Relaxed surfaces of CrNaV4O12 (P-1)

Miller indices refer to the conventional cell with roughly a = 5.0 Å, b = 7.1 Å, c = 6.8 Å, alpha = 90.0°, beta = 111.0°, gamma = 69.3°. A slab's termination, or an adsorbate's site, needn't be the most stable one. Unless it was free, the lattice is the bulk crystal's, which may come from another functional.

A (010) slab with OH added as an adsorbate (Cr8HNa8O97V32, net moment 1 μB), relaxed in r2SCAN+U with the first 46 atoms held:
146
Lattice="9.9278 0 0 -0.0522 12.6515 0 0 0 27.7253" pbc="T T F"
O 3.522 9.703 5.495
O 6.155 2.925 5.568
O 0.738 2.678 5.706
O 8.032 9.493 5.737
Na 6.624 7.646 6.232
Na 9.23 0.866 6.441
V 4.081 9.681 6.983
V 1.477 3.012 7.101
V 6.549 3.06 7.098
V 8.971 9.599 7.051
O 0.265 10.922 7.217
O 2.588 4.441 7.258
O 7.629 4.503 7.339
O 5.353 10.898 7.294
O 4.614 8.105 7.436
O 9.32 8.031 7.58
O 7.232 1.592 7.679
O 1.975 1.537 7.771
O 5.227 3.541 8.155
O 0.26 3.588 8.218
O 3.075 10.287 8.309
O 1.584 6.84 8.416
O 6.626 6.867 8.424
O 8.113 10.276 8.43
O 4.136 0.306 8.7
O 9.142 0.275 8.738
V 2.482 5.471 8.691
V 7.488 5.471 8.792
V -0.018 11.495 8.946
V 4.962 11.58 8.917
O 4.041 5.921 9.119
O 9.029 5.884 9.297
Cr 0.05 7.59 9.349
Cr 5.021 7.603 9.29
O 0.93 9.347 9.514
O 1.506 11.976 9.495
O 6.478 12.061 9.482
Cr 2.534 1.057 9.553
Cr 7.533 1.091 9.56
O 5.948 9.314 9.584
O 3.454 2.731 9.815
O 8.431 2.767 9.866
V 5.002 3.315 9.927
V 0.059 3.33 9.985
V 2.515 9.801 9.994
V 7.493 9.776 10.118
O 1.676 4.782 10.124
O 6.611 4.765 10.124
O 3.38 8.396 10.144
O 0.964 1.976 10.327
O 5.941 1.988 10.289
O 8.366 8.38 10.293
O 4.108 10.994 10.455
O 9.076 11.003 10.512
O 0.708 7.034 11.14
O 5.593 7.004 11.111
O 3.1 0.532 11.372
O 8.073 0.561 11.397
O 4.773 4.241 11.53
O 9.758 4.254 11.589
V 1.304 5.634 11.848
O 2.189 10.297 11.767
O 7.155 10.384 11.811
V 6.214 5.643 11.876
V 3.764 11.839 12.091
V 8.711 11.865 12.135
O 2.835 6.04 12.307
O 7.763 6.051 12.311
Na 1.265 1.693 12.612
Na 6.277 1.68 12.622
O 2.292 3.642 12.597
O 7.245 3.663 12.621
Na 3.759 8.023 12.565
O 0.279 12.34 12.622
O 5.226 12.365 12.607
Na 8.808 7.939 12.69
O 4.72 9.97 12.947
O 9.656 9.955 12.932
V 3.768 4.144 13.106
V 8.701 4.196 13.145
V 1.267 10.366 13.359
V 6.243 10.39 13.436
O 0.384 5.709 13.499
O 5.32 5.662 13.471
O 2.729 11.762 13.649
O 7.722 11.795 13.716
O 4.492 2.804 13.832
O 9.418 2.85 13.871
O 6.867 9.006 14.143
O 1.851 8.995 14.154
O 3.376 4.993 14.704
O 8.329 5.025 14.779
O 1.639 1.406 14.893
O 6.621 1.396 14.959
O 4.052 7.663 14.952
O 9.086 7.573 15.094
O 0.886 11.264 15.086
O 5.882 11.269 15.13
V 2.554 0.056 15.225
V 0.061 6.181 15.242
V 4.897 6.235 15.234
V 7.548 0.068 15.331
O 4.111 0.603 15.349
O 9.102 0.645 15.439
Cr 0.07 2.347 15.682
Cr 5.015 2.275 15.668
O 6.457 6.709 15.748
O 5.959 3.992 15.788
O 1.017 4.106 15.75
O 1.59 6.713 15.809
Cr 2.558 8.44 15.94
Cr 7.467 8.406 15.943
O 3.469 10.138 15.952
O 8.483 10.103 16.061
V 2.603 4.478 16.319
V 7.495 4.458 16.334
O 3.367 3.015 16.431
O 8.368 3.075 16.531
V 5.018 10.543 16.489
V 0.093 10.589 16.487
O 4.093 5.792 16.784
O 0.995 9.202 16.83
O 5.916 9.188 16.81
O 9.302 5.698 16.937
O 2.28 12.451 16.998
O 7.275 12.477 17.095
O 0.609 1.838 17.47
O 5.322 1.794 17.548
O 3.264 8.06 17.476
O 8.08 7.964 17.736
O 4.852 11.562 17.9
O 7.067 5.13 17.979
O -0.017 11.53 17.986
V 5.999 0.329 18.15
V 1.124 0.366 18.121
O 2.349 4.833 18.095
V 8.328 6.348 18.246
V 3.139 6.44 18.424
Na 3.326 2.574 18.793
Na 0.084 8.767 19.092
O 1.715 7.146 19.322
O 1.868 0.69 19.514
O 4.299 6.319 19.482
H 0.97 6.537 19.504
O 6.39 0.489 19.678
O 9.088 6.403 19.68

A (010) slab with OH added as an adsorbate (Cr8HNa8O97V32, net moment 1 μB), relaxed in r2SCAN+U with the first 46 atoms held:
146
Lattice="9.9278 0 0 -0.0522 12.6515 0 0 0 27.7253" pbc="T T F"
O 3.522 9.703 5.495
O 6.155 2.925 5.568
O 0.738 2.678 5.706
O 8.032 9.493 5.737
Na 6.624 7.646 6.232
Na 9.23 0.866 6.441
V 4.081 9.681 6.983
V 1.477 3.012 7.101
V 6.549 3.06 7.098
V 8.971 9.599 7.051
O 0.265 10.922 7.217
O 2.588 4.441 7.258
O 7.629 4.503 7.339
O 5.353 10.898 7.294
O 4.614 8.105 7.436
O 9.32 8.031 7.58
O 7.232 1.592 7.679
O 1.975 1.537 7.771
O 5.227 3.541 8.155
O 0.26 3.588 8.218
O 3.075 10.287 8.309
O 1.584 6.84 8.416
O 6.626 6.867 8.424
O 8.113 10.276 8.43
O 4.136 0.306 8.7
O 9.142 0.275 8.738
V 2.482 5.471 8.691
V 7.488 5.471 8.792
V -0.018 11.495 8.946
V 4.962 11.58 8.917
O 4.041 5.921 9.119
O 9.029 5.884 9.297
Cr 0.05 7.59 9.349
Cr 5.021 7.603 9.29
O 0.93 9.347 9.514
O 1.506 11.976 9.495
O 6.478 12.061 9.482
Cr 2.534 1.057 9.553
Cr 7.533 1.091 9.56
O 5.948 9.314 9.584
O 3.454 2.731 9.815
O 8.431 2.767 9.866
V 5.002 3.315 9.927
V 0.059 3.33 9.985
V 2.515 9.801 9.994
V 7.493 9.776 10.118
O 1.676 4.782 10.124
O 6.611 4.766 10.123
O 3.381 8.396 10.144
O 0.964 1.976 10.327
O 5.941 1.988 10.289
O 8.366 8.38 10.292
O 4.108 10.994 10.455
O 9.076 11.003 10.513
O 0.709 7.034 11.14
O 5.592 7.004 11.112
O 3.099 0.531 11.374
O 8.071 0.559 11.398
O 4.773 4.241 11.53
O 9.758 4.253 11.587
V 1.305 5.633 11.845
O 2.191 10.294 11.769
O 7.157 10.378 11.814
V 6.213 5.642 11.875
V 3.762 11.838 12.091
V 8.71 11.862 12.135
O 2.836 6.036 12.304
O 7.762 6.049 12.31
Na 1.266 1.687 12.612
Na 6.273 1.678 12.618
O 2.291 3.638 12.595
O 7.245 3.659 12.619
Na 3.754 8.021 12.568
O 0.275 12.338 12.624
O 5.224 12.361 12.609
Na 8.809 7.936 12.689
O 9.661 9.949 12.939
O 4.724 9.963 12.949
V 3.767 4.142 13.104
V 8.701 4.191 13.143
V 1.272 10.358 13.365
V 6.246 10.382 13.44
O 0.385 5.707 13.496
O 5.322 5.661 13.472
O 2.729 11.755 13.652
O 7.72 11.788 13.718
O 4.493 2.801 13.829
O 9.42 2.846 13.869
O 6.867 8.998 14.149
O 1.858 8.986 14.158
O 3.375 4.989 14.702
O 8.33 5.022 14.775
O 1.64 1.4 14.893
O 6.621 1.392 14.954
O 4.055 7.655 14.963
O 9.088 7.569 15.095
O 0.889 11.258 15.093
O 5.881 11.261 15.135
V 2.556 0.052 15.227
V 0.06 6.175 15.237
V 4.901 6.227 15.235
V 7.548 0.064 15.329
O 4.114 0.598 15.343
O 9.101 0.641 15.437
Cr 0.071 2.341 15.679
Cr 5.016 2.27 15.663
O 1.018 4.1 15.748
O 5.958 3.988 15.783
O 1.59 6.704 15.809
O 6.461 6.7 15.753
Cr 2.558 8.425 15.949
Cr 7.471 8.399 15.95
O 3.47 10.122 15.966
O 8.482 10.099 16.066
V 2.604 4.469 16.315
V 7.494 4.454 16.329
O 3.367 3.006 16.423
O 8.369 3.072 16.525
V 5.02 10.533 16.495
V 0.095 10.579 16.491
O 4.095 5.778 16.782
O 0.993 9.185 16.828
O 5.92 9.179 16.819
O 9.302 5.688 16.932
O 2.29 12.451 17
O 7.275 12.478 17.095
O 0.61 1.831 17.467
O 5.318 1.788 17.545
O 3.247 8.041 17.496
O 8.096 7.955 17.738
O 4.856 11.554 17.904
O 7.07 5.122 17.977
O -0.003 11.52 17.987
V 5.998 0.326 18.149
V 1.132 0.364 18.122
O 2.355 4.817 18.096
V 8.334 6.335 18.243
V 3.156 6.417 18.434
Na 3.335 2.598 18.793
Na 0.15 8.722 19.085
O 1.747 7.087 19.385
O 1.872 0.694 19.514
O 4.335 6.287 19.47
H 0.985 6.488 19.516
O 6.39 0.494 19.676
O 9.108 6.372 19.668

A (010) slab with O added as an adsorbate (Cr8Na8O97V32), relaxed in r2SCAN+U with the first 46 atoms held:
145
Lattice="9.9278 0 0 -0.0522 12.6515 0 0 0 27.7253" pbc="T T F"
O 3.522 9.703 5.495
O 6.155 2.925 5.568
O 0.738 2.678 5.706
O 8.032 9.493 5.737
Na 6.624 7.646 6.232
Na 9.23 0.866 6.441
V 4.081 9.681 6.983
V 1.477 3.012 7.101
V 6.549 3.06 7.098
V 8.971 9.599 7.051
O 0.265 10.922 7.217
O 2.588 4.441 7.258
O 7.629 4.503 7.339
O 5.353 10.898 7.294
O 4.614 8.105 7.436
O 9.32 8.031 7.58
O 7.232 1.592 7.679
O 1.975 1.537 7.771
O 5.227 3.541 8.155
O 0.26 3.588 8.218
O 3.075 10.287 8.309
O 1.584 6.84 8.416
O 6.626 6.867 8.424
O 8.113 10.276 8.43
O 4.136 0.306 8.7
O 9.142 0.275 8.738
V 2.482 5.471 8.691
V 7.488 5.471 8.792
V -0.018 11.495 8.946
V 4.962 11.58 8.917
O 4.041 5.921 9.119
O 9.029 5.884 9.297
Cr 0.05 7.59 9.349
Cr 5.021 7.603 9.29
O 0.93 9.347 9.514
O 1.506 11.976 9.495
O 6.478 12.061 9.482
Cr 2.534 1.057 9.553
Cr 7.533 1.091 9.56
O 5.948 9.314 9.584
O 3.454 2.731 9.815
O 8.431 2.767 9.866
V 5.002 3.315 9.927
V 0.059 3.33 9.985
V 2.515 9.801 9.994
V 7.493 9.776 10.118
O 1.67 4.785 10.124
O 6.606 4.762 10.116
O 3.38 8.396 10.145
O 0.963 1.975 10.324
O 5.94 1.986 10.286
O 8.366 8.381 10.292
O 4.112 10.992 10.454
O 9.08 11.002 10.515
O 5.588 6.999 11.11
O 0.712 7.058 11.149
O 3.1 0.531 11.377
O 8.073 0.552 11.395
O 4.776 4.227 11.541
O 9.771 4.255 11.584
V 1.28 5.646 11.843
O 2.193 10.309 11.767
O 7.154 10.377 11.817
V 6.218 5.642 11.881
V 3.759 11.832 12.084
V 8.718 11.858 12.134
O 2.833 6 12.291
O 7.773 6.052 12.298
Na 1.243 1.684 12.59
Na 6.283 1.669 12.611
O 2.329 3.584 12.622
O 7.244 3.662 12.592
Na 3.742 8.004 12.569
O 0.272 12.348 12.635
O 5.223 12.348 12.609
Na 8.807 7.942 12.718
O 9.655 9.964 12.941
O 4.725 9.948 12.956
V 3.766 4.161 13.114
V 8.695 4.194 13.133
V 1.272 10.357 13.378
V 6.243 10.378 13.44
O 0.376 5.699 13.489
O 5.344 5.652 13.467
O 2.738 11.755 13.66
O 7.717 11.795 13.72
O 9.406 2.837 13.848
O 4.553 2.813 13.884
O 1.845 8.983 14.141
O 6.879 9.006 14.157
O 3.375 5.01 14.668
O 8.309 5.006 14.759
O 1.629 1.396 14.864
O 4.079 7.67 14.944
O 6.62 1.393 14.96
O 9.097 7.547 15.115
O 0.913 11.255 15.122
V 2.562 0.071 15.21
V 4.894 6.242 15.245
O 5.879 11.266 15.15
V 7.555 0.06 15.316
O 4.135 0.678 15.266
V 0.066 6.147 15.263
O 9.096 0.651 15.425
Cr 5.011 2.298 15.647
Cr 0.076 2.359 15.655
O 1.003 4.111 15.696
O 5.941 3.923 15.767
O 1.593 6.679 15.822
O 6.479 6.676 15.761
Cr 2.56 8.421 15.961
Cr 7.483 8.379 15.957
O 3.484 10.131 15.975
O 8.49 10.094 16.094
V 7.501 4.44 16.319
V 2.583 4.499 16.326
O 3.381 3.027 16.392
O 8.377 3.062 16.517
V 5.029 10.516 16.502
V 0.11 10.563 16.522
O 4.108 5.763 16.756
O 5.925 9.164 16.815
O 9.264 5.65 16.925
O 0.996 9.184 16.89
O 2.365 12.512 16.975
O 7.297 12.492 17.11
O 5.296 1.786 17.402
O 0.637 1.859 17.436
O 3.324 8.045 17.532
O 8.08 7.931 17.745
O 7.043 5.053 17.95
O 4.88 11.566 17.924
O 2.297 4.818 18.031
O 0.046 11.585 17.968
V 6.002 0.324 18.109
V 1.181 0.407 18.102
V 8.285 6.309 18.255
V 3.158 6.442 18.517
Na 3.269 2.76 18.831
Na 0.144 8.502 19.207
O 1.935 7.246 19.317
O 1.913 0.76 19.491
O 6.397 0.579 19.619
O 4.317 6.144 19.567
O 8.998 6.358 19.687

A (010) slab with O added as an adsorbate (Cr8Na8O97V32), relaxed in r2SCAN+U with the first 46 atoms held:
145
Lattice="9.9278 0 0 -0.0522 12.6515 0 0 0 27.7253" pbc="T T F"
O 3.522 9.703 5.495
O 6.155 2.925 5.568
O 0.738 2.678 5.706
O 8.032 9.493 5.737
Na 6.624 7.646 6.232
Na 9.23 0.866 6.441
V 4.081 9.681 6.983
V 1.477 3.012 7.101
V 6.549 3.06 7.098
V 8.971 9.599 7.051
O 0.265 10.922 7.217
O 2.588 4.441 7.258
O 7.629 4.503 7.339
O 5.353 10.898 7.294
O 4.614 8.105 7.436
O 9.32 8.031 7.58
O 7.232 1.592 7.679
O 1.975 1.537 7.771
O 5.227 3.541 8.155
O 0.26 3.588 8.218
O 3.075 10.287 8.309
O 1.584 6.84 8.416
O 6.626 6.867 8.424
O 8.113 10.276 8.43
O 4.136 0.306 8.7
O 9.142 0.275 8.738
V 2.482 5.471 8.691
V 7.488 5.471 8.792
V -0.018 11.495 8.946
V 4.962 11.58 8.917
O 4.041 5.921 9.119
O 9.029 5.884 9.297
Cr 0.05 7.59 9.349
Cr 5.021 7.603 9.29
O 0.93 9.347 9.514
O 1.506 11.976 9.495
O 6.478 12.061 9.482
Cr 2.534 1.057 9.553
Cr 7.533 1.091 9.56
O 5.948 9.314 9.584
O 3.454 2.731 9.815
O 8.431 2.767 9.866
V 5.002 3.315 9.927
V 0.059 3.33 9.985
V 2.515 9.801 9.994
V 7.493 9.776 10.118
O 1.674 4.781 10.119
O 6.606 4.765 10.121
O 3.381 8.397 10.142
O 0.964 1.976 10.328
O 5.939 1.985 10.283
O 8.365 8.38 10.292
O 4.11 10.992 10.456
O 9.08 11.001 10.512
O 0.703 7.029 11.138
O 5.596 7.024 11.121
O 3.104 0.531 11.376
O 8.066 0.554 11.396
O 4.784 4.241 11.531
O 9.755 4.251 11.589
O 2.199 10.3 11.774
O 7.154 10.375 11.814
V 1.314 5.638 11.859
V 6.188 5.647 11.866
V 3.753 11.828 12.088
V 8.721 11.862 12.13
O 2.851 6.05 12.286
O 7.764 6.003 12.299
Na 1.296 1.693 12.609
Na 6.223 1.661 12.584
O 7.278 3.591 12.633
O 2.282 3.665 12.579
Na 3.732 8.036 12.584
O 5.216 12.339 12.616
O 0.276 12.356 12.624
Na 8.81 7.919 12.694
O 9.66 9.956 12.937
O 4.73 9.949 12.973
V 3.758 4.152 13.112
V 8.691 4.216 13.122
V 1.272 10.355 13.382
V 6.254 10.371 13.447
O 5.327 5.643 13.461
O 0.408 5.713 13.499
O 2.713 11.763 13.658
O 7.741 11.781 13.72
O 4.463 2.783 13.812
O 9.49 2.876 13.894
O 1.851 8.99 14.154
O 6.886 8.993 14.154
O 3.369 4.989 14.691
O 8.324 5.042 14.73
O 1.658 1.416 14.901
O 6.601 1.394 14.9
O 4.088 7.647 14.961
O 9.109 7.58 15.101
O 0.891 11.253 15.14
O 5.905 11.264 15.14
V 2.556 0.049 15.229
V 4.896 6.213 15.247
V 7.576 0.107 15.281
O 4.116 0.584 15.339
O 9.12 0.756 15.31
V 0.066 6.18 15.261
Cr 5.008 2.267 15.636
Cr 0.095 2.416 15.64
O 0.994 4.044 15.72
O 5.949 3.979 15.734
O 1.599 6.681 15.828
O 6.487 6.653 15.762
Cr 2.574 8.424 15.973
Cr 7.479 8.374 15.961
O 3.476 10.149 15.983
O 8.499 10.069 16.112
V 7.47 4.478 16.284
O 3.387 3.006 16.446
O 8.389 3.099 16.429
V 2.623 4.475 16.356
V 0.11 10.545 16.54
V 5.039 10.529 16.49
O 4.107 5.738 16.774
O 5.92 9.161 16.8
O 9.288 5.674 16.911
O 1.008 9.179 16.912
O 2.315 12.521 17.034
O 7.367 12.542 17.04
O 0.499 1.841 17.333
O 5.371 1.802 17.513
O 3.335 8.039 17.535
O 8.075 7.926 17.751
O 7.055 5.06 17.945
O 4.949 11.577 17.893
O 2.304 4.8 18.041
O 0.014 11.574 17.999
V 1.113 0.406 18.088
V 6.076 0.353 18.114
V 8.3 6.303 18.25
V 3.145 6.44 18.531
Na 3.546 2.765 18.849
Na 0.127 8.494 19.238
O 1.923 7.234 19.329
O 1.797 0.825 19.477
O 6.479 0.542 19.634
O 4.301 6.132 19.582
O 9.003 6.344 19.688

A (010) slab with O2H added as an adsorbate (Cr8HNa8O98V32, net moment 1 μB), relaxed in r2SCAN+U with the first 46 atoms held:
147
Lattice="9.9278 0 0 -0.0522 12.6515 0 0 0 27.7253" pbc="T T F"
O 3.522 9.703 5.495
O 6.155 2.925 5.568
O 0.738 2.678 5.706
O 8.032 9.493 5.737
Na 6.624 7.646 6.232
Na 9.23 0.866 6.441
V 4.081 9.681 6.983
V 1.477 3.012 7.101
V 6.549 3.06 7.098
V 8.971 9.599 7.051
O 0.265 10.922 7.217
O 2.588 4.441 7.258
O 7.629 4.503 7.339
O 5.353 10.898 7.294
O 4.614 8.105 7.436
O 9.32 8.031 7.58
O 7.232 1.592 7.679
O 1.975 1.537 7.771
O 5.227 3.541 8.155
O 0.26 3.588 8.218
O 3.075 10.287 8.309
O 1.584 6.84 8.416
O 6.626 6.867 8.424
O 8.113 10.276 8.43
O 4.136 0.306 8.7
O 9.142 0.275 8.738
V 2.482 5.471 8.691
V 7.488 5.471 8.792
V -0.018 11.495 8.946
V 4.962 11.58 8.917
O 4.041 5.921 9.119
O 9.029 5.884 9.297
Cr 0.05 7.59 9.349
Cr 5.021 7.603 9.29
O 0.93 9.347 9.514
O 1.506 11.976 9.495
O 6.478 12.061 9.482
Cr 2.534 1.057 9.553
Cr 7.533 1.091 9.56
O 5.948 9.314 9.584
O 3.454 2.731 9.815
O 8.431 2.767 9.866
V 5.002 3.315 9.927
V 0.059 3.33 9.985
V 2.515 9.801 9.994
V 7.493 9.776 10.118
O 1.677 4.781 10.124
O 6.61 4.762 10.124
O 3.382 8.396 10.146
O 0.964 1.977 10.328
O 5.94 1.988 10.289
O 8.367 8.379 10.291
O 4.111 10.994 10.454
O 9.076 11.005 10.513
O 0.711 7.035 11.14
O 5.597 7.001 11.108
O 3.099 0.532 11.375
O 8.066 0.557 11.396
O 4.773 4.235 11.537
O 9.762 4.251 11.587
V 1.307 5.633 11.843
O 2.193 10.306 11.763
O 7.152 10.376 11.813
V 6.225 5.637 11.858
V 3.759 11.836 12.09
V 8.709 11.864 12.139
O 2.839 6.035 12.306
O 7.765 6.051 12.303
Na 1.28 1.684 12.613
Na 6.269 1.678 12.629
O 2.291 3.639 12.603
O 7.252 3.656 12.618
Na 3.734 8.029 12.579
O 0.268 12.351 12.631
O 5.221 12.358 12.611
Na 8.805 7.946 12.682
O 4.719 9.962 12.95
O 9.659 9.958 12.932
V 3.763 4.148 13.114
V 8.712 4.175 13.145
V 1.274 10.352 13.369
V 6.24 10.387 13.438
O 0.384 5.697 13.489
O 5.334 5.655 13.467
O 2.73 11.756 13.657
O 7.71 11.795 13.719
O 4.484 2.81 13.85
O 9.42 2.823 13.866
O 1.858 8.976 14.135
O 6.869 9.004 14.145
O 3.374 5.007 14.711
O 8.346 5.007 14.772
O 1.636 1.389 14.9
O 6.606 1.388 14.974
O 4.099 7.636 14.986
O 9.1 7.581 15.083
O 0.896 11.244 15.098
O 5.873 11.259 15.14
V 2.553 0.043 15.234
V 0.047 6.175 15.226
V 4.955 6.228 15.198
V 7.531 0.056 15.34
O 4.102 0.608 15.368
O 9.091 0.624 15.455
Cr 0.067 2.322 15.682
Cr 5.004 2.282 15.686
O 1.014 4.077 15.75
O 6.509 6.695 15.734
O 5.98 3.983 15.783
O 1.589 6.668 15.807
Cr 2.525 8.419 15.948
Cr 7.476 8.409 15.941
O 3.472 10.109 15.988
O 8.481 10.11 16.069
V 7.512 4.446 16.342
V 2.574 4.511 16.312
O 3.365 3.06 16.462
O 8.377 3.058 16.535
V 5.016 10.523 16.504
V 0.091 10.588 16.505
O 4.208 5.731 16.796
O 5.925 9.171 16.818
O 9.283 5.686 16.917
O 0.969 9.196 16.883
O 2.277 12.434 17.01
O 7.253 12.474 17.108
O 0.621 1.835 17.474
O 5.298 1.784 17.566
O 3.25 7.995 17.638
O 8.088 7.945 17.723
O 4.844 11.544 17.921
O 7.084 5.095 17.999
O -0.031 11.546 17.994
V 1.125 0.361 18.13
O 2.301 4.966 18.074
V 5.978 0.318 18.163
V 8.333 6.333 18.249
V 3.42 6.382 18.332
Na 3.294 2.579 18.78
Na 0.132 8.56 18.95
O 1.862 0.681 19.531
O 4.518 6.223 19.464
O 9.143 6.441 19.645
O 6.371 0.476 19.694
O 2.055 7.284 19.71
O 2.624 7.455 20.929
H 2.029 8.079 21.383

A (010) slab with O2H added as an adsorbate (Cr8HNa8O98V32, net moment 1 μB), relaxed in r2SCAN+U with the first 46 atoms held:
147
Lattice="9.9278 0 0 -0.0522 12.6515 0 0 0 27.7253" pbc="T T F"
O 3.522 9.703 5.495
O 6.155 2.925 5.568
O 0.738 2.678 5.706
O 8.032 9.493 5.737
Na 6.624 7.646 6.232
Na 9.23 0.866 6.441
V 4.081 9.681 6.983
V 1.477 3.012 7.101
V 6.549 3.06 7.098
V 8.971 9.599 7.051
O 0.265 10.922 7.217
O 2.588 4.441 7.258
O 7.629 4.503 7.339
O 5.353 10.898 7.294
O 4.614 8.105 7.436
O 9.32 8.031 7.58
O 7.232 1.592 7.679
O 1.975 1.537 7.771
O 5.227 3.541 8.155
O 0.26 3.588 8.218
O 3.075 10.287 8.309
O 1.584 6.84 8.416
O 6.626 6.867 8.424
O 8.113 10.276 8.43
O 4.136 0.306 8.7
O 9.142 0.275 8.738
V 2.482 5.471 8.691
V 7.488 5.471 8.792
V -0.018 11.495 8.946
V 4.962 11.58 8.917
O 4.041 5.921 9.119
O 9.029 5.884 9.297
Cr 0.05 7.59 9.349
Cr 5.021 7.603 9.29
O 0.93 9.347 9.514
O 1.506 11.976 9.495
O 6.478 12.061 9.482
Cr 2.534 1.057 9.553
Cr 7.533 1.091 9.56
O 5.948 9.314 9.584
O 3.454 2.731 9.815
O 8.431 2.767 9.866
V 5.002 3.315 9.927
V 0.059 3.33 9.985
V 2.515 9.801 9.994
V 7.493 9.776 10.118
O 1.677 4.777 10.124
O 6.615 4.764 10.127
O 3.383 8.395 10.143
O 0.965 1.979 10.33
O 5.94 1.988 10.287
O 8.367 8.38 10.295
O 4.109 10.994 10.456
O 9.075 11.006 10.51
O 0.71 7.025 11.133
O 5.605 7.007 11.113
O 3.097 0.534 11.376
O 8.062 0.556 11.394
O 4.78 4.238 11.531
O 9.751 4.255 11.591
V 1.328 5.629 11.835
O 2.197 10.297 11.764
O 7.148 10.38 11.81
V 6.214 5.639 11.864
V 3.748 11.834 12.09
V 8.714 11.865 12.137
O 7.762 6.031 12.336
O 2.85 6.058 12.285
Na 1.295 1.697 12.622
Na 6.258 1.66 12.613
O 7.253 3.632 12.631
O 2.284 3.672 12.591
Na 3.705 8.057 12.568
O 5.209 12.347 12.618
O 0.269 12.361 12.625
Na 8.83 7.921 12.714
O 9.647 9.964 12.913
O 4.735 9.947 12.968
V 3.772 4.139 13.119
V 8.701 4.189 13.134
V 1.26 10.353 13.367
V 6.257 10.37 13.443
O 5.322 5.634 13.459
O 0.406 5.724 13.5
O 2.707 11.749 13.65
O 7.726 11.787 13.72
O 4.465 2.772 13.822
O 9.432 2.86 13.876
O 1.827 8.973 14.128
O 6.902 8.982 14.14
O 3.386 4.995 14.695
O 8.351 5.007 14.815
O 1.63 1.387 14.911
O 6.596 1.377 14.95
O 4.091 7.658 14.961
O 0.877 11.235 15.103
O 5.894 11.244 15.136
V 2.527 0.025 15.24
V 0.123 6.123 15.234
V 4.906 6.236 15.201
O 9.108 7.505 15.155
V 7.542 0.064 15.329
O 4.092 0.557 15.359
O 9.089 0.661 15.44
Cr 4.977 2.229 15.663
Cr 0.069 2.356 15.69
O 0.985 4.144 15.746
O 6.486 6.661 15.719
O 5.956 3.927 15.77
O 1.624 6.675 15.816
Cr 2.532 8.44 15.936
Cr 7.473 8.365 15.928
O 3.472 10.131 15.965
O 8.485 10.056 16.094
V 7.46 4.439 16.296
V 2.602 4.48 16.341
O 3.339 2.996 16.415
O 8.363 3.083 16.544
V 5.023 10.511 16.492
V 0.087 10.569 16.521
O 4.165 5.72 16.774
O 5.922 9.147 16.788
O 0.977 9.196 16.918
O 2.256 12.434 17.018
O 9.39 5.721 17.084
O 7.267 12.477 17.092
O 0.606 1.849 17.477
O 5.289 1.765 17.544
O 8.039 7.875 17.747
O 3.257 8.02 17.655
O 4.867 11.525 17.913
O 7.054 5.167 17.953
O 9.877 11.541 18
V 5.986 0.31 18.15
V 1.099 0.366 18.131
O 2.384 4.851 18.054
V 8.334 6.3 18.262
V 3.361 6.467 18.366
Na 3.266 2.605 18.785
Na 0.186 8.679 19.072
O 1.833 0.684 19.53
O 4.467 6.408 19.494
O 1.736 6.912 19.479
O 6.388 0.488 19.674
O 8.957 6.441 19.88
H 9.856 6.137 20.247
O 1.446 5.992 20.368
